Relaxed structures: amorphous SiO2/HfO2 with an oxide layer of 75% Be and 25% La

Each slab has the added oxide between SiO2 below and HfO2 above. Learned potentials melted, quenched and relaxed it. DFT then relaxed only its middle, for up to 12 steps.

A slab (Be6Hf24La2O105Si24), relaxed in r2SCAN:
161
Lattice="10.5 0 0 0 10.5 0 0 0 28" pbc="T T F"
O 6.786 10.088 5.166
O 1.712 0.873 5.294
O 9.535 0.22 5.371
O 4.285 0.281 5.359
O 4.627 8.132 5.425
O 7.779 2.079 5.725
O 3.583 2.873 5.718
O 4.343 5.45 5.673
O 2.183 6.984 5.741
Si 5.308 9.598 5.777
Si 8.001 0.454 5.904
Si 3.167 1.306 5.927
Si 0.483 0.132 6.106
Si 3.774 6.914 6.137
O 9.868 6.897 6.05
O 8.024 4.979 6.317
O 0.832 9.074 6.379
Si 4.42 4.039 6.501
Si 0.841 7.464 6.528
Si 7.532 3.424 6.649
O 5.934 3.531 6.707
Si 8.569 6.41 6.94
O 7.524 7.674 7.181
O 5.565 9.463 7.374
O 7.997 10.326 7.433
O 3.092 1.121 7.532
O 0.487 0.898 7.553
O 3.866 6.94 7.781
Si 7.041 9.083 7.935
O 8.294 2.97 8
O 3.903 4.361 8.015
O 1.005 6.893 8.052
O 9.058 6.115 8.45
Si 1.804 0.98 8.497
Si 3.947 5.738 8.888
Si 10.449 6.588 9.242
O 1.804 9.986 9.176
O 5.434 5.806 9.521
O 6.832 8.801 9.479
O 1.778 2.103 9.63
Si 8.095 3.047 9.637
O 10.458 8.037 10.028
O 2.918 5.891 10.072
O 7.152 1.803 10.155
O 7.536 4.502 10.229
O 9.556 2.674 10.26
O 0.439 5.442 10.288
Si 0.818 9.386 10.33
O 10.187 0.023 10.617
Si 6.379 5.55 10.776
Si 6.194 8.763 10.958
Si 1.855 5.296 11.144
Si 2.101 2.197 11.217
O 4.59 9.133 11.154
Si 9.891 1.464 11.301
O 6.538 7.181 11.425
O 2.403 3.754 11.475
O 1.905 9.203 11.541
O 3.23 1.056 11.582
Si 7.123 1.106 11.66
O 6.964 9.978 11.68
Si 3.334 9.9 11.895
O 0.761 1.846 12.098
O 5.777 4.93 12.144
O 8.624 1.349 12.293
O 6.003 1.825 12.506
O 1.896 6.069 12.515
O 3.499 9.89 13.517
Hf 6.313 6.051 13.683
O 8.217 6.376 13.671
La 4.749 1.566 14.239
O 0.534 9.917 14.165
O 4.848 7.212 14.379
Be 2.152 10.012 14.505
Be 0.542 0.971 14.555
La 2.689 5.47 14.565
O 8.487 9.303 14.609
O 5.956 9.843 14.629
O 2.051 1.116 14.873
O 3.388 3.325 15.002
O 8.291 3.937 15.015
O 0.615 4.761 14.956
Hf 9.476 5.707 15.019
O 9.88 1.736 15.132
Si 9.963 9.081 15.074
Be 7.369 10.15 15.208
O 7.173 1.422 15.313
O 5.914 4.973 15.289
Si 8.494 2.399 15.433
O 0.024 7.534 15.361
O 2.572 8.82 15.502
Hf 4.597 8.823 15.48
Be 2.385 2.391 15.688
O 10.211 9.589 16.64
O 4.675 0.235 16.735
O 8.478 5.931 16.82
Hf 6.85 4.568 16.944
O 2.622 6.522 16.909
O 7.573 10.008 17.017
O 8.204 2.703 17.106
Hf 1.405 8.224 17.13
O 2.248 2.32 17.225
O 5.51 3.071 17.449
Hf 6.49 1.162 17.541
O 2.055 10.026 17.639
O 5.032 8.312 17.674
Be 1.53 1.02 17.972
O 5.807 6.027 17.987
Be 6.359 7.532 18.162
Hf 9.075 9.766 18.335
O 10.463 1.075 18.42
Hf 3.769 2.695 18.524
O 10.478 4.501 18.534
Hf 3.811 6.363 18.468
O 10.331 7.854 18.47
Hf 3.863 9.951 18.534
Hf 9.48 2.799 18.709
Hf 9.318 6.096 18.654
O 7.674 7.944 18.931
O 5.151 1.014 19.033
O 3.117 4.545 18.988
O 7.904 4.494 19.041
O 2.744 8.028 19.026
O 7.931 1.02 19.064
O 2.623 1.107 19.205
O 3.831 2.779 20.707
O 9.082 2.775 20.703
O 3.832 6.278 20.705
O 9.081 6.274 20.703
O 3.831 9.776 20.706
O 9.081 9.774 20.704
O 1.303 2.775 20.902
O 6.554 2.775 20.9
O 1.304 6.277 20.9
O 6.552 6.275 20.899
O 1.303 9.777 20.901
O 6.552 9.775 20.899
Hf 2.416 1.026 21.19
Hf 7.666 1.025 21.186
Hf 2.416 4.528 21.189
Hf 7.667 4.525 21.186
Hf 2.417 8.027 21.188
Hf 7.666 8.026 21.186
Hf 5.081 2.775 22.291
Hf 10.329 2.775 22.289
Hf 5.08 6.274 22.289
Hf 10.328 6.274 22.289
Hf 5.08 9.774 22.29
Hf 10.33 9.774 22.29
O 0.974 1.024 22.713
O 3.782 1.028 22.664
O 6.224 1.025 22.712
O 9.031 1.028 22.661
O 0.973 4.525 22.711
O 3.782 4.532 22.665
O 6.224 4.524 22.711
O 9.032 4.527 22.662
O 0.974 8.025 22.713
O 3.783 8.028 22.665
O 6.225 8.024 22.709
O 9.032 8.026 22.661

A slab (Be6Hf24La2O105Si24), relaxed in r2SCAN:
161
Lattice="10.5 0 0 0 10.5 0 0 0 28" pbc="T T F"
O 10.209 9.089 5.305
O 7.659 10.104 5.296
O 9.969 1.146 5.393
O 5.818 1.536 5.41
O 5.078 9.391 5.37
O 4.571 6.675 5.487
O 2.568 8.235 5.506
O 1.618 2.688 5.656
Si 9.177 10.267 5.826
Si 6.171 0 5.872
O 4.926 4.071 5.857
O 2.42 5.132 5.897
O 7.561 3.459 6.045
Si 4.148 8.184 5.96
Si 1.2 8.951 6.02
O 1.77 10.483 6.032
Si 0.911 1.338 6.162
Si 6.017 2.934 6.25
Si 4.015 5.354 6.275
Si 1.333 4.062 6.491
O 10.188 4.301 6.497
Si 8.727 3.839 7.134
O 0.701 8.116 7.324
O 6.209 0.022 7.502
O 9.097 10.41 7.466
O 4.386 8.223 7.583
O 0.667 1.459 7.762
O 5.759 2.565 7.821
O 4.184 5.686 7.884
O 1.819 3.884 8.012
O 8.077 5.046 7.996
O 8.884 2.545 8.108
Si 9.695 1.157 8.352
Si 5.887 1.155 8.611
Si 4.749 7.035 8.643
O 1.56 6.3 8.857
O 6.361 6.863 8.853
Si 0.97 7.788 8.859
Si 7.101 5.5 9.296
O 4.525 0.762 9.413
Si 1.751 4.79 9.364
O 10.051 7.96 9.594
O 7.038 1.346 9.726
O 2.017 8.66 9.719
O 9.581 0.727 9.877
O 5.82 4.715 10.059
O 0.398 4.524 10.222
O 4.262 6.88 10.196
O 3.065 4.609 10.322
O 8.08 5.839 10.545
Si 8.353 1.466 10.649
Si 4.455 5.337 10.807
O 8.798 2.988 10.928
Si 4.146 0.671 10.991
O 8.12 8.528 11.141
Si 9.76 8.517 11.078
Si 1.961 8.949 11.342
Si 10.236 3.595 11.395
O 3.541 2.093 11.47
O 0.822 2.375 11.48
O 3.034 10.118 11.468
O 0.402 9.506 11.591
Si 8.15 6.954 11.689
O 5.469 0.167 11.757
O 8.131 0.624 11.989
O 9.756 7.151 12.111
Si 2.192 2.405 12.332
O 2.149 7.758 12.399
O 4.604 5.339 12.462
Si 6.686 0.56 12.72
O 10.062 4.399 12.764
O 7.173 6.791 12.929
O 2.361 3.891 13.014
O 6.45 2.036 13.272
La 1.069 5.958 13.444
Be 5.643 6.201 13.456
O 2.04 1.401 13.58
Be 3.672 4.428 13.766
O 6.824 9.905 13.837
Be 6.688 8.28 13.928
O 5.259 7.636 14.084
O 6.289 5.131 14.547
O 4.262 3.133 14.592
Hf 6.313 3.104 14.888
O 2.95 5.3 14.993
O 7.86 8.096 15.043
Hf 2.484 2.364 15.253
Hf 7.941 6.111 15.29
O 9.943 5.705 15.43
La 3.86 8.826 15.391
Be 9.809 4.135 15.628
O 8.245 3.885 15.737
Hf 7.883 10.079 15.758
O 7.404 1.525 15.888
O 0.55 3.208 15.984
O 2.856 0.677 16.057
O 9.88 10.158 16.164
O 5.732 9.697 16.345
O 5.791 3.222 16.853
O 4.399 6.857 16.888
Hf 2.985 5.391 16.985
O 1.466 6.761 17.026
O 7.601 6.38 17.165
O 2.814 3.206 17.266
Be 2.739 0.294 17.631
Hf 7.817 3.032 17.638
Be 1.432 8.223 17.55
O 2.524 9.202 17.563
O 7.96 9.957 17.81
Hf 0.642 2.957 18.032
O 9.484 4.36 18
O 9.405 1.808 18.079
Hf 9.927 10.302 18.08
Hf 10.342 6.171 18.156
Hf 5.837 6.329 18.193
Hf 5.882 10.152 18.233
O 4.128 0.861 18.294
O 0.054 8.266 18.324
Hf 4.653 2.852 18.383
O 1.359 1.07 18.53
O 4.264 4.893 18.492
O 6.614 1.544 18.724
O 1.369 4.863 18.663
O 6.819 4.521 18.788
O 6.276 8.214 18.803
O 0.148 2.985 20.349
O 5.398 2.987 20.353
O 0.153 6.488 20.351
O 5.402 6.486 20.352
O 0.151 9.99 20.352
O 5.401 9.989 20.353
O 7.927 2.986 20.548
O 2.68 6.485 20.55
O 7.929 6.486 20.547
O 2.679 9.987 20.549
O 2.676 2.987 20.551
O 7.928 9.987 20.556
Hf 1.566 1.236 20.834
Hf 6.816 1.236 20.838
Hf 1.566 4.736 20.836
Hf 6.815 4.736 20.835
Hf 1.568 8.236 20.835
Hf 6.817 8.236 20.837
Hf 4.151 2.986 21.94
Hf 9.403 2.985 21.936
Hf 4.154 6.485 21.939
Hf 9.402 6.485 21.937
Hf 4.153 9.986 21.938
Hf 9.405 9.985 21.94
O 0.201 1.237 22.309
O 5.449 1.238 22.311
O 0.198 4.736 22.306
O 5.449 4.735 22.309
O 0.2 8.238 22.308
O 5.45 8.235 22.31
O 3.008 1.237 22.362
O 8.259 1.238 22.364
O 3.007 4.737 22.364
O 8.257 4.736 22.36
O 3.009 8.237 22.361
O 8.259 8.233 22.363

A slab (Be6Hf24La2O105Si24), relaxed in r2SCAN:
161
Lattice="10.5 0 0 0 10.5 0 0 0 29" pbc="T T F"
O 7.376 3.233 5.378
O 6.539 0.26 5.787
Si 7.037 1.801 6.164
O 9.09 5.178 6.279
O 6.461 5.6 6.333
Si 7.638 4.477 6.419
O 8.537 1.467 6.691
O 10.352 9.984 6.748
O 4.227 7.091 6.792
O 5.668 2.308 6.903
O 6.605 8.215 6.851
O 0.634 2.072 6.972
O 10.481 7.232 7.007
Si 6.073 9.755 7.003
O 4.453 9.65 7.14
Si 5.798 6.813 7.162
Si 9.944 0.983 7.278
O 2.06 8.692 7.274
O 3.15 3.108 7.369
O 0.946 4.693 7.38
Si 10.15 5.696 7.404
Si 0.469 8.68 7.524
Si 3.575 8.362 7.61
Si 1.544 3.213 7.71
O 7.687 3.846 7.917
Si 4.573 2.698 8.029
O 6.627 10.364 8.419
O 5.784 6.479 8.769
O 9.738 0.863 8.879
O 5.279 3.87 8.944
O 9.519 5.755 8.897
O 4.537 1.378 8.985
O 0.088 8.867 9.106
O 3.736 7.984 9.199
O 1.504 2.949 9.297
Si 6.876 3.673 9.302
Si 5.978 0.838 9.551
O 6.98 2.117 9.775
Si 9.905 10.108 9.91
Si 4.972 7.201 9.982
O 7.492 4.697 10.37
Si 9.037 5.251 10.361
O 8.495 9.656 10.555
Si 0.994 3.626 10.663
O 9.917 3.926 10.675
O 6.088 8.072 10.722
O 1.852 4.991 10.783
O 5.824 0.237 11.029
O 4.255 6.147 11.001
Be 7.442 8.655 10.999
O 0.285 10.494 11.225
O 9.151 6.359 11.483
Si 2.949 5.603 11.796
O 1.234 2.687 11.958
Si 5.362 0.461 12.541
O 3.9 1.093 12.641
Be 9.224 7.318 12.59
O 7.929 8.404 12.594
O 2.297 6.721 12.704
O 3.43 4.289 12.756
La 9.765 10.164 13.061
O 5.472 9.504 13.213
Hf 2.54 2.266 13.304
O 6.339 1.516 13.356
O 10.385 7.904 13.434
O 6.021 6.896 13.589
Be 1.368 7.395 13.629
Si 6.583 8.37 13.557
O 5.976 4.169 13.727
Be 6.721 5.589 13.835
Be 4.425 4.72 13.865
O 1.5 0.727 14.291
Si 6.488 2.755 14.385
O 8.018 5.566 14.607
O 7.233 9.012 14.946
O 4.144 5.618 15.029
O 3.056 2.929 15.109
O 1.864 7.617 15.141
O 7.87 2.581 15.192
O 10.36 9.775 15.662
Si 1.086 0.343 15.813
O 5.548 2.685 15.785
Si 8.018 5.848 16.156
O 4.468 8.701 16.21
Hf 3.491 6.853 16.255
O 0.528 1.752 16.431
Si 3.994 2.856 16.389
Hf 0.332 7.93 16.421
O 9.438 6.549 16.598
Hf 6.553 8.95 16.729
O 6.878 6.907 16.751
O 2.071 10.034 16.893
Be 3.657 9.838 17.021
O 3.885 1.44 17.212
Hf 7.302 2.569 17.163
O 7.815 4.585 17.205
O 3.88 4.184 17.309
O 1.732 6.524 17.343
O 6.792 0.468 17.521
O 8.342 8.887 17.803
Si 0.049 2.274 17.868
O 8.985 1.962 18.122
O 0.559 3.763 18.325
O 4.351 6.688 18.33
O 4.442 9.699 18.424
O 0.381 8.386 18.456
O 5.869 2.967 18.614
O 0.989 1.482 18.962
La 8.082 6.603 19.016
Hf 4.67 1.217 19.092
Hf 4.65 4.614 19.136
Hf 7.944 10.177 19.236
Hf 1.35 6.692 19.251
O 6.607 8.498 19.525
Hf 1.243 9.921 19.485
O 3.526 2.878 19.648
Hf 4.643 8.152 19.682
Hf 1.658 3.236 19.895
O 2.681 5.242 19.943
O 2.547 8.203 19.867
O 6.18 5.675 19.988
O 10.117 5.972 19.982
O 9.835 10.442 20.005
O 2.943 0.414 20.072
O 6.343 0.61 20.062
O 1.138 4.274 21.629
O 4.632 4.275 21.628
O 8.135 4.28 21.623
O 1.133 9.526 21.626
O 4.641 9.527 21.624
O 8.132 9.528 21.627
O 1.134 1.55 21.826
O 4.638 1.551 21.82
O 8.136 1.555 21.811
O 1.138 6.8 21.822
O 4.635 6.802 21.818
O 8.135 6.803 21.819
Hf 2.885 0.438 22.109
Hf 6.387 0.435 22.109
Hf 9.883 0.438 22.11
Hf 2.886 5.685 22.114
Hf 6.384 5.687 22.109
Hf 9.885 5.689 22.109
Hf 1.135 3.023 23.213
Hf 4.637 3.02 23.211
Hf 8.135 3.022 23.205
Hf 1.135 8.272 23.209
Hf 4.637 8.272 23.209
Hf 8.134 8.272 23.21
O 2.887 1.872 23.637
O 6.39 1.871 23.634
O 9.88 1.874 23.637
O 2.885 4.313 23.588
O 6.384 4.312 23.579
O 9.884 4.315 23.581
O 2.887 7.124 23.637
O 6.384 7.121 23.636
O 9.885 7.123 23.635
O 2.885 9.565 23.578
O 6.385 9.564 23.585
O 9.88 9.565 23.582

A slab (Be6Hf24La2O105Si24), relaxed in r2SCAN:
161
Lattice="10.5 0 0 0 10.5 0 0 0 28" pbc="T T F"
O 6.931 1.698 5.173
O 6.355 4.455 5.402
O 7.755 9.486 5.397
O 8.863 3.273 5.522
O 6.727 7.056 5.672
Si 7.271 3.165 5.817
O 9.401 7.14 5.76
Si 6.895 0.259 5.974
O 0.881 2.665 6.01
O 5.298 10.439 5.976
O 4.234 6.1 6.087
Si 8.002 7.991 6.059
Si 5.842 5.8 6.218
O 1.516 6.285 6.225
O 3.029 1.208 6.595
O 3.01 3.944 6.617
Si 10.006 3.238 6.659
Si 2.876 5.554 6.81
Si 10.464 6.344 6.766
Si 2.219 2.569 6.929
O 10.113 4.796 7.105
Si 4.367 0.51 7.18
O 7.133 3.147 7.429
O 7.339 0.576 7.533
O 8.03 8.326 7.643
O 6.109 5.636 7.805
O 9.803 2.257 7.977
O 5.075 1.674 8.082
O 4.183 9.731 8.142
O 10.271 7.116 8.19
Si 6.678 1.872 8.3
O 2.779 5.827 8.41
O 1.797 2.549 8.508
Si 8.895 7.682 8.848
O 5.573 7.849 9.127
Si 0.371 2.232 9.233
Si 6.294 6.428 9.171
O 7.868 6.492 9.444
Si 4.93 9.282 9.501
O 6.866 2.143 9.876
Si 3.45 5.637 9.86
O 0.087 0.836 9.994
O 6.082 10.259 10.012
O 5.183 5.61 10.218
O 9.178 8.525 10.167
O 3.01 4.202 10.338
O 0.491 3.342 10.429
O 3.878 9.172 10.709
O 2.918 6.819 10.773
Si 6.229 1.084 10.976
Si 1.778 3.829 11.307
Si 0.515 0.463 11.53
O 2.149 0.461 11.503
O 4.697 1.484 11.473
Si 3.605 7.952 11.712
Si 9.354 8.431 11.812
O 0.087 9.487 12
O 7.239 0.851 12.15
O 7.001 5.39 12.121
Si 5.496 5.805 12.079
Si 3.27 1.387 12.231
O 1.313 5.101 12.181
O 9.86 6.912 12.24
O 5.074 7.377 12.168
O 2.465 2.795 12.32
O 9.432 4.203 12.62
O 10.474 1.496 12.66
O 8.097 8.864 12.663
O 4.438 4.947 12.856
Si 10.407 5.527 12.862
O 2.609 8.345 12.889
Be 7.234 10.079 13.039
Be 7.939 4.667 13.067
Be 10.051 2.832 13.371
O 3.37 0.872 13.779
Be 3.49 5.062 14.022
O 6.24 10.198 14.209
O 0.087 5.535 14.499
O 2.57 6.309 14.528
Si 2.429 7.941 14.475
O 7.899 4.589 14.566
O 10.496 2.812 14.837
La 1.087 0.823 14.899
O 2.953 3.959 14.916
O 1.017 8.631 15.005
O 3.782 8.576 15.139
Hf 4.668 0.065 15.176
Be 9.25 4.955 15.201
Be 1.681 5.082 15.192
O 4.995 1.772 16.405
La 7.151 3.265 16.449
O 2.791 10.337 16.547
O 5.212 4.52 16.626
O 9.222 4.591 16.691
O 1.555 4.759 16.718
O 8.862 9.645 16.745
O 1.822 2.11 16.836
Hf 3.561 3.409 16.806
O 8.85 7.156 16.802
O 9.114 1.877 16.893
Hf 0.042 8.339 16.934
O 5.518 9.745 16.88
O 5.474 7.261 17.023
O 1.981 7.475 17.066
Hf 0.136 3.237 17.277
Hf 3.771 8.484 17.329
Hf 7.211 8.466 17.299
O 0.429 9.975 18.058
Hf 8.972 0.545 18.331
Hf 5.379 5.719 18.325
Hf 2.12 0.66 18.358
Hf 5.456 0.685 18.417
O 3.516 4.663 18.433
O 7.169 4.726 18.356
Hf 8.902 5.795 18.393
Hf 1.856 5.905 18.418
O 7.099 1.89 18.706
O 3.757 1.99 18.742
O 7.219 9.895 18.688
O 0.142 4.641 18.79
O 0.095 7.24 18.75
O 3.738 9.88 18.81
O 0.229 1.889 18.88
O 3.692 7.123 18.888
O 7.276 7.21 18.877
O 1.942 0.791 20.504
O 5.445 0.792 20.503
O 8.94 0.785 20.501
O 1.937 6.04 20.502
O 5.443 6.042 20.499
O 8.946 6.035 20.5
O 1.943 3.316 20.692
O 5.442 3.318 20.69
O 8.942 3.311 20.696
O 1.942 8.566 20.693
O 5.442 8.568 20.691
O 8.944 8.562 20.692
Hf 0.193 2.197 20.984
Hf 3.692 2.201 20.985
Hf 7.191 2.198 20.986
Hf 0.192 7.446 20.986
Hf 7.191 7.449 20.98
Hf 3.691 7.452 20.982
Hf 1.942 4.784 22.083
Hf 5.442 4.785 22.081
Hf 8.942 4.783 22.084
Hf 1.943 10.033 22.085
Hf 5.443 10.034 22.084
Hf 8.942 10.031 22.084
O 0.19 0.823 22.456
O 3.692 0.826 22.455
O 7.193 0.825 22.46
O 0.194 3.632 22.51
O 3.693 3.635 22.51
O 7.189 3.635 22.51
O 0.19 6.074 22.46
O 3.69 6.076 22.452
O 7.192 6.076 22.452
O 0.193 8.882 22.512
O 3.693 8.884 22.512
O 7.191 8.883 22.507

A slab (Be6Hf24La2O105Si24), relaxed in r2SCAN:
161
Lattice="10.5 0 0 0 10.5 0 0 0 28" pbc="T T F"
O 0.493 5.216 5.166
O 2.573 7.153 5.354
O 10.473 7.84 5.609
O 10.097 2.412 5.769
Si 1.056 6.641 5.791
O 5.292 7.533 5.873
O 3.752 9.564 5.906
O 7.954 8.522 6.019
Si 0.107 3.94 6.158
O 7.368 5.939 6.233
Si 3.743 7.962 6.206
O 5.491 1.182 6.372
Si 6.806 7.455 6.489
O 10.063 10.273 6.496
O 2.925 1.389 6.645
Si 9.496 8.738 6.561
Si 4.159 0.345 6.798
O 8.011 1.134 6.906
Si 9.605 1.288 6.878
O 1.523 3.655 6.862
O 6.892 3.44 7.026
O 9.396 4.462 7.095
Si 6.64 1.864 7.303
Si 7.82 4.749 7.259
O 1.114 6.364 7.383
Si 2.595 2.684 7.535
O 3.295 7.754 7.77
O 3.906 3.559 7.854
O 6.683 7.696 8.101
O 9.544 8.254 8.122
O 5.128 5.672 8.322
O 4.412 10.347 8.334
O 10.08 1.79 8.372
Si 2.109 6.927 8.515
O 7.615 5.301 8.777
O 1.071 10.199 8.815
O 6.284 1.548 8.869
O 2.072 2.208 8.971
Si 4.027 4.717 8.975
Si 6.416 6.373 8.985
O 2.704 5.624 9.228
Si 0.106 8.925 9.196
Si 0.812 1.237 9.281
Si 5.551 0.239 9.49
O 1.21 7.784 9.568
O 6.831 9.853 10.017
O 9.611 9.596 10.242
O 4.219 4.173 10.508
O 6.008 6.656 10.506
O 4.629 0.462 10.8
O 0.524 1.337 10.852
Si 8.16 9.559 10.961
O 8.087 7.972 11.315
Si 6.853 7.092 11.804
O 2.214 2.977 11.95
Si 3.721 3.64 11.959
Si 0.806 2.188 12.178
Si 4.71 0.973 12.323
O 4.885 2.567 12.33
O 8.336 10.464 12.259
O 7.413 5.737 12.518
O 10.051 3.033 12.622
O 5.956 7.844 12.893
O 3.34 0.681 13.113
O 5.826 0.214 13.183
O 3.64 4.614 13.27
O 0.939 1.097 13.48
Be 5.815 9.166 13.749
Be 9.219 3.297 13.83
Si 7.996 5.918 14.005
O 8.825 7.334 14.139
La 9.202 0.133 14.286
Si 2.366 1.054 14.313
O 9.091 4.758 14.297
O 4.476 8.889 14.494
Be 2.905 4.082 14.581
Be 6.139 0.577 14.678
La 4.492 6.693 14.659
O 8.722 2.351 14.948
O 2.431 2.567 15.03
O 6.955 9.706 15.004
O 6.8 5.903 15.1
O 5.976 1.891 15.348
O 2.744 5.266 15.544
Si 9.666 7.579 15.511
O 10.473 8.95 15.474
O 2.472 10.443 15.476
Be 9.722 4.813 15.796
O 10.484 6.216 15.821
Be 3.867 9.462 15.759
Hf 7.358 2.61 16.465
O 3.185 8.213 16.604
O 8.442 4.497 16.733
O 8.485 7.643 16.707
O 0.303 4.045 16.777
O 4.963 10.226 16.775
O 0.158 0.73 16.915
O 7.862 0.662 16.988
O 5.78 7.549 16.962
Hf 1.457 2.356 17.126
O 5.882 4.193 17.078
Hf 6.872 9.363 17.061
Hf 1.657 5.736 17.193
Hf 6.993 5.905 17.284
Hf 1.631 9.525 17.313
O 0.872 7.653 17.622
O 2.711 3.748 17.813
O 2.622 0.979 17.875
O 3.276 6.07 18.378
Hf 4.295 7.773 18.445
Hf 9.358 0.686 18.499
O 8.32 2.54 18.484
Hf 4.487 4.234 18.55
Hf 4.379 0.494 18.574
Hf 9.528 4.17 18.564
Hf 9.622 7.704 18.614
O 8.362 9.32 18.584
O 8.415 5.996 18.761
O 5.25 2.336 18.947
O 0.367 2.445 18.944
O 3.078 9.313 18.865
O 0.462 5.662 18.991
O 5.708 5.927 19.002
O 5.731 9.388 18.999
O 0.319 9.594 18.998
O 9.716 0.648 20.66
O 4.465 0.651 20.665
O 9.717 4.149 20.657
O 4.465 4.155 20.667
O 9.714 7.648 20.657
O 4.465 7.651 20.667
O 1.745 0.647 20.864
O 6.995 0.647 20.851
O 1.746 4.146 20.861
O 6.996 4.147 20.852
O 1.746 7.649 20.862
O 6.992 7.645 20.859
Hf 0.633 2.397 21.146
Hf 5.88 2.397 21.142
Hf 0.633 5.897 21.142
Hf 5.878 5.895 21.15
Hf 0.632 9.396 21.145
Hf 5.88 9.397 21.145
Hf 8.466 0.645 22.243
Hf 8.468 4.145 22.242
Hf 8.469 7.644 22.244
Hf 3.219 0.647 22.252
Hf 3.218 4.147 22.253
Hf 3.218 7.647 22.254
O 4.515 2.401 22.619
O 9.764 2.4 22.617
O 4.515 5.898 22.629
O 9.764 5.895 22.614
O 4.517 9.4 22.623
O 9.765 9.393 22.617
O 2.073 2.397 22.678
O 7.322 2.395 22.666
O 2.072 5.898 22.673
O 7.323 5.893 22.671
O 2.074 9.398 22.677
O 7.324 9.398 22.666

A slab (Be6Hf24La2O105Si24), relaxed in r2SCAN:
161
Lattice="10.5 0 0 0 10.5 0 0 0 28" pbc="T T F"
O 1.396 0.926 5.202
O 4.021 1.155 5.244
O 2.792 8.955 5.249
O 6.609 2.054 5.398
O 0.823 3.657 5.508
O 9.337 1.757 5.65
Si 2.76 0.124 5.663
O 4.261 6.503 5.699
O 4.731 3.863 5.773
Si 0.438 2.083 5.893
Si 5.057 2.26 5.931
O 1.676 6.366 6.097
Si 2.963 7.455 6.08
O 9.622 5.495 6.309
Si 7.914 2.068 6.403
Si 0.707 5.04 6.446
Si 5.08 5.308 6.498
O 6.716 5.609 6.51
O 8.079 3.522 7.107
Si 8.201 5.135 7.079
O 2.84 0.066 7.282
O 0.707 1.94 7.475
O 5.08 1.998 7.543
O 7.493 1.018 7.594
O 3.342 8.028 7.557
O 5.368 9.921 7.857
O 1.086 4.467 7.959
O 4.499 5.243 8.027
Si 3.788 9.513 8.05
Si 6.01 0.874 8.273
O 8.447 5.785 8.536
Si 0.792 3.009 8.678
O 9.986 2.913 9.621
Si 4.912 5.25 9.575
O 3.372 9.664 9.605
O 1.984 2.689 9.708
O 6.452 4.767 9.742
O 6.169 0.966 9.858
Si 7.836 5.514 10.003
O 4.144 4.014 10.215
O 4.714 6.571 10.432
O 8.024 9.641 10.62
O 7.541 6.958 10.754
O 10.022 7.836 10.754
Si 2.905 3.291 10.854
Si 7.262 0.545 10.973
O 8.661 4.559 11.013
Si 9.294 3.047 11.083
Si 2.875 9.267 11.082
O 8.239 1.806 11.205
Si 8.55 8.201 11.176
O 2.204 7.821 11.264
Be 0.744 7.994 11.61
O 3.537 2.091 11.73
O 2.216 4.369 11.897
O 1.896 10.285 11.852
O 4.305 9.252 11.958
O 6.425 0.216 12.304
O 10.186 2.973 12.438
La 5.353 6.987 12.506
O 8.34 8.169 12.827
O 5.732 2.927 13.008
O 0.366 8.588 13.128
Si 5.138 10.136 13.055
Si 4.232 2.3 13.16
Be 1.33 9.858 13.18
Si 2.499 4.621 13.468
O 4.353 0.827 13.819
O 3.475 5.881 13.831
O 8.081 3.923 13.916
O 3.284 3.298 14.025
Si 9.516 8.22 13.964
O 5.499 8.964 14.081
Si 6.85 2.828 14.2
O 1.079 4.817 14.292
Hf 10.069 3.284 14.414
O 7.345 1.355 14.533
O 6.444 6.477 14.551
O 1.614 10.421 14.574
O 9.674 6.73 14.721
O 9.783 1.288 14.95
Be 3.174 6.659 15.126
O 9.089 9.313 15.099
Be 8.388 0.438 15.182
O 1.807 7.326 15.239
Hf 7.942 5.61 15.348
Be 0.709 6.161 15.31
Si 0.777 0.883 15.497
O 6.098 3.486 15.47
O 1.293 2.435 15.68
O 9.28 4.087 16.12
La 5.848 8.534 16.27
O 3.901 7.087 16.456
O 0.895 5.455 16.834
O 7.924 7.501 16.809
O 7.7 10.437 16.823
O 0.537 0.053 16.907
Hf 2.294 8.446 16.89
O 3.792 9.82 16.957
O 7.085 5.232 17.101
O 3.87 4.409 17.233
Hf 1.892 3.707 17.342
O 0.367 7.984 17.256
Hf 9.198 8.995 17.346
Hf 5.85 3.637 17.391
Be 9.179 3.67 17.741
O 5.406 1.788 17.98
O 7.788 2.779 18.029
O 0.061 2.834 18.105
O 2.499 1.966 18.264
Hf 7.284 0.933 18.54
Hf 4.023 6.096 18.491
O 5.651 7.308 18.485
Hf 3.942 0.492 18.558
Hf 0.404 6.388 18.61
O 2.385 7.343 18.578
Hf 0.654 1.044 18.696
Hf 7.482 6.424 18.654
O 9.228 4.997 18.869
O 9.137 7.635 18.983
O 9.231 10.441 18.958
O 2.046 4.838 19.079
O 5.669 4.807 19.128
O 2.126 10.077 19.101
O 5.75 10.102 19.099
O 0.436 0.809 20.719
O 3.946 0.809 20.721
O 7.435 0.81 20.722
O 0.44 6.061 20.719
O 3.944 6.058 20.721
O 7.438 6.06 20.721
O 0.44 3.53 20.909
O 3.942 3.528 20.91
O 7.444 3.53 20.912
O 0.436 8.781 20.923
O 3.939 8.78 20.92
O 7.434 8.779 20.921
Hf 2.192 4.644 21.197
Hf 5.692 4.646 21.197
Hf 9.191 4.644 21.199
Hf 2.187 9.892 21.204
Hf 5.687 9.896 21.209
Hf 9.184 9.893 21.206
Hf 0.438 2.057 22.303
Hf 3.94 2.058 22.304
Hf 7.44 2.058 22.306
Hf 0.436 7.303 22.309
Hf 3.938 7.304 22.309
Hf 7.434 7.304 22.31
O 2.188 0.758 22.676
O 5.688 0.761 22.685
O 9.185 0.758 22.678
O 2.189 3.2 22.722
O 5.69 3.204 22.724
O 9.192 3.202 22.728
O 2.187 6.005 22.675
O 5.689 6.007 22.679
O 9.188 6.006 22.677
O 2.188 8.447 22.731
O 9.184 8.448 22.733
O 5.685 8.451 22.738
